Relaxed surfaces of TaC2Ti2Au3 (R-3m)

Miller indices refer to the conventional cell with roughly a = 3.1 Å, c = 41.2 Å. A slab's termination, or an adsorbate's site, needn't be the most stable one. Unless it was free, the lattice is the bulk crystal's, which may come from another functional.

A (0001) slab (3 Au, 2 C, 1 Ta and 2 Ti atoms), relaxed in RPBE with the first 4 atoms held:
8
Lattice="3.1538 0 0 -1.5769 2.7312 0 0 0 26.3407" pbc="T T F"
Au 0 0 6.223
Ti 1.577 0.91 8.359
C 0 1.821 9.417
Ta 0 0 10.761
C 1.577 0.91 12.1
Ti 0 1.821 13.174
Au 0 0 15.311
Au 1.577 0.91 17.642

A (0001) slab with H added as an adsorbate (12 Au, 8 C, 1 H, 4 Ta and 8 Ti atoms), relaxed in RPBE with the first 16 atoms held:
33
Lattice="6.3075 0 0 -3.1538 5.4625 0 0 0 26.3407" pbc="T T F"
Au 0 0 6.223
Au 3.154 0 6.223
Au -1.577 2.731 6.223
Au 1.577 2.731 6.223
Ti 1.577 0.91 8.359
Ti 4.731 0.91 8.359
Ti 0 3.642 8.359
Ti 3.154 3.642 8.359
C 0 1.821 9.417
C 3.154 1.821 9.417
C -1.577 4.552 9.417
C 1.577 4.552 9.417
Ta 0 0 10.761
Ta 3.154 0 10.761
Ta -1.577 2.731 10.761
Ta 1.577 2.731 10.761
C 1.577 0.91 12.101
C 4.731 0.91 12.106
C 0 3.642 12.101
C 3.154 3.642 12.101
Ti 0.004 1.823 13.174
Ti 3.15 1.823 13.174
Ti 1.577 4.547 13.174
Ti -1.577 4.552 13.176
Au 3.162 0.005 15.315
Au 6.303 0.003 15.315
Au 1.577 2.731 15.3
Au 4.731 2.726 15.315
Au 4.737 0.914 17.619
Au 1.586 1.013 17.684
Au 0.093 3.599 17.684
Au 3.079 3.598 17.683
H -1.568 4.557 17.975

A (0001) slab with H added as an adsorbate (12 Au, 8 C, 1 H, 4 Ta and 8 Ti atoms), relaxed in RPBE with the first 16 atoms held:
33
Lattice="6.3075 0 0 -3.1538 5.4625 0 0 0 26.3407" pbc="T T F"
Au 0 0 6.223
Au 3.154 0 6.223
Au -1.577 2.731 6.223
Au 1.577 2.731 6.223
Ti 1.577 0.91 8.359
Ti 4.731 0.91 8.359
Ti 0 3.642 8.359
Ti 3.154 3.642 8.359
C 0 1.821 9.417
C 3.154 1.821 9.417
C -1.577 4.552 9.417
C 1.577 4.552 9.417
Ta 0 0 10.761
Ta 3.154 0 10.761
Ta -1.577 2.731 10.761
Ta 1.577 2.731 10.761
C 1.577 0.91 12.103
C 4.731 0.91 12.103
C 0 3.642 12.101
C 3.154 3.642 12.103
Ti 0 1.823 13.172
Ti 3.154 1.821 13.178
Ti -1.575 4.551 13.172
Ti 1.575 4.551 13.173
Au 6.307 0 15.292
Au -1.574 2.733 15.311
Au 1.575 2.732 15.316
Au 0 5.461 15.316
Au -0.013 3.634 17.634
Au 1.677 0.968 17.694
Au 4.656 0.962 17.698
Au 3.161 3.551 17.698
H 3.147 5.459 17.946

A (0001) slab with H added as an adsorbate (12 Au, 8 C, 1 H, 4 Ta and 8 Ti atoms), relaxed in RPBE with the first 16 atoms held:
33
Lattice="6.3075 0 0 -3.1538 5.4625 0 0 0 26.3407" pbc="T T F"
Au 1.577 0.91 6.196
Au 4.731 0.91 6.196
Au 0 3.642 6.196
Au 3.154 3.642 6.196
Au 0 0 8.529
Au 3.154 0 8.529
Au -1.577 2.731 8.529
Au 1.577 2.731 8.529
Ti 0 1.821 10.667
Ti 3.154 1.821 10.667
Ti -1.577 4.552 10.667
Ti 1.577 4.552 10.667
C 1.577 0.91 11.742
C 4.731 0.91 11.742
C 0 3.642 11.742
C 3.154 3.642 11.742
Ta 0 0 13.073
Ta 3.154 0.001 13.078
Ta 1.578 2.731 13.078
Ta 4.73 2.731 13.078
C 0 1.823 14.412
C 3.154 1.821 14.419
C -1.575 4.551 14.412
C 1.575 4.551 14.412
Ti 1.56 0.901 15.486
Ti 4.748 0.901 15.486
Ti 0 3.642 15.473
Ti 3.154 3.661 15.486
Au 3.154 0.008 17.587
Au 1.584 2.727 17.587
Au 4.724 2.727 17.587
Au 0 0 17.752
H 0 0 19.411

A (0001) slab with OH added as an adsorbate (12 Au, 8 C, 1 H, 1 O, 4 Ta and 8 Ti atoms), relaxed in RPBE with the first 16 atoms held:
34
Lattice="6.3075 0 0 -3.1538 5.4625 0 0 0 26.3407" pbc="T T F"
Au 1.577 0.91 6.196
Au 4.731 0.91 6.196
Au 0 3.642 6.196
Au 3.154 3.642 6.196
Au 0 0 8.529
Au 3.154 0 8.529
Au -1.577 2.731 8.529
Au 1.577 2.731 8.529
Ti 0 1.821 10.667
Ti 3.154 1.821 10.667
Ti -1.577 4.552 10.667
Ti 1.577 4.552 10.667
C 1.577 0.91 11.742
C 4.731 0.91 11.742
C 0 3.642 11.742
C 3.154 3.642 11.742
Ta 3.157 0.002 13.082
Ta 6.305 0.002 13.082
Ta 1.577 2.731 13.076
Ta 4.731 2.728 13.082
C 0.003 1.823 14.419
C 3.151 1.823 14.419
C 1.577 4.548 14.418
C -1.577 4.552 14.415
Ti 1.577 0.91 15.479
Ti 4.731 0.91 15.528
Ti -0.001 3.643 15.479
Ti 3.155 3.643 15.479
Au -0.003 0.004 17.602
Au 3.157 0.004 17.602
Au 1.577 2.735 17.567
Au 4.731 2.722 17.601
O -1.577 4.563 19.243
H -1.577 4.585 20.217

A (0001) slab with OH added as an adsorbate (12 Au, 8 C, 1 H, 1 O, 4 Ta and 8 Ti atoms), relaxed in RPBE with the first 16 atoms held:
34
Lattice="6.3075 0 0 -3.1538 5.4625 0 0 0 26.3407" pbc="T T F"
Au 1.577 0.91 6.196
Au 4.731 0.91 6.196
Au 0 3.642 6.196
Au 3.154 3.642 6.196
Au 0 0 8.529
Au 3.154 0 8.529
Au -1.577 2.731 8.529
Au 1.577 2.731 8.529
Ti 0 1.821 10.667
Ti 3.154 1.821 10.667
Ti -1.577 4.552 10.667
Ti 1.577 4.552 10.667
C 1.577 0.91 11.742
C 4.731 0.91 11.742
C 0 3.642 11.742
C 3.154 3.642 11.742
Ta 3.156 0.001 13.085
Ta 1.577 2.731 13.077
Ta 4.729 2.73 13.078
Ta 3.152 5.461 13.078
C 0.006 1.824 14.41
C 3.152 1.82 14.422
C -1.58 4.55 14.417
C 1.575 4.551 14.422
Ti 1.565 0.904 15.485
Ti 4.76 0.927 15.515
Ti -0.012 3.635 15.485
Ti 3.15 3.639 15.475
Au 3.207 0.031 17.564
Au 1.51 2.693 17.569
Au 4.677 2.777 17.629
Au 3.167 5.394 17.629
O 3.836 4.036 19.435
H -1.772 4.44 19.978

A (0001) slab with OH added as an adsorbate (12 Au, 8 C, 1 H, 1 O, 4 Ta and 8 Ti atoms), relaxed in RPBE with the first 16 atoms held:
34
Lattice="6.3075 0 0 -3.1538 5.4625 0 0 0 26.3407" pbc="T T F"
Au 1.577 0.91 6.196
Au 4.731 0.91 6.196
Au 0 3.642 6.196
Au 3.154 3.642 6.196
Au 0 0 8.529
Au 3.154 0 8.529
Au -1.577 2.731 8.529
Au 1.577 2.731 8.529
Ti 0 1.821 10.667
Ti 3.154 1.821 10.667
Ti -1.577 4.552 10.667
Ti 1.577 4.552 10.667
C 1.577 0.91 11.742
C 4.731 0.91 11.742
C 0 3.642 11.742
C 3.154 3.642 11.742
Ta 3.154 0 13.089
Ta -1.577 2.731 13.078
Ta 1.577 2.731 13.078
Ta -3.154 5.462 13.078
C 0 1.821 14.411
C 3.154 1.821 14.422
C -1.578 4.551 14.421
C 1.578 4.551 14.421
Ti 1.56 0.919 15.501
Ti 4.748 0.919 15.501
Ti 0 3.624 15.499
Ti 3.154 3.641 15.464
Au 3.154 0.002 17.569
Au 1.597 2.742 17.606
Au 4.711 2.742 17.606
Au 3.154 5.432 17.609
O 3.154 3.671 19.313
H 3.154 3.713 20.287

A (0001) slab with OH added as an adsorbate (12 Au, 8 C, 1 H, 1 O, 4 Ta and 8 Ti atoms), relaxed in RPBE with the first 16 atoms held:
34
Lattice="6.3075 0 0 -3.1538 5.4625 0 0 0 26.3407" pbc="T T F"
Au 1.577 0.91 6.196
Au 4.731 0.91 6.196
Au 0 3.642 6.196
Au 3.154 3.642 6.196
Au 0 0 8.529
Au 3.154 0 8.529
Au -1.577 2.731 8.529
Au 1.577 2.731 8.529
Ti 0 1.821 10.667
Ti 3.154 1.821 10.667
Ti -1.577 4.552 10.667
Ti 1.577 4.552 10.667
C 1.577 0.91 11.742
C 4.731 0.91 11.742
C 0 3.642 11.742
C 3.154 3.642 11.742
Ta 0 0 13.081
Ta 3.154 0.003 13.081
Ta 1.58 2.73 13.081
Ta 4.728 2.73 13.081
C 0 1.826 14.416
C 3.154 1.821 14.43
C -1.573 4.55 14.416
C 1.573 4.55 14.416
Ti 1.557 0.899 15.496
Ti 4.75 0.899 15.496
Ti 0 3.642 15.476
Ti 3.154 3.664 15.496
Au 0 0 17.613
Au 3.154 0.019 17.58
Au 1.593 2.722 17.58
Au 4.715 2.722 17.58
O 0 0 19.712
H 0 0 20.679
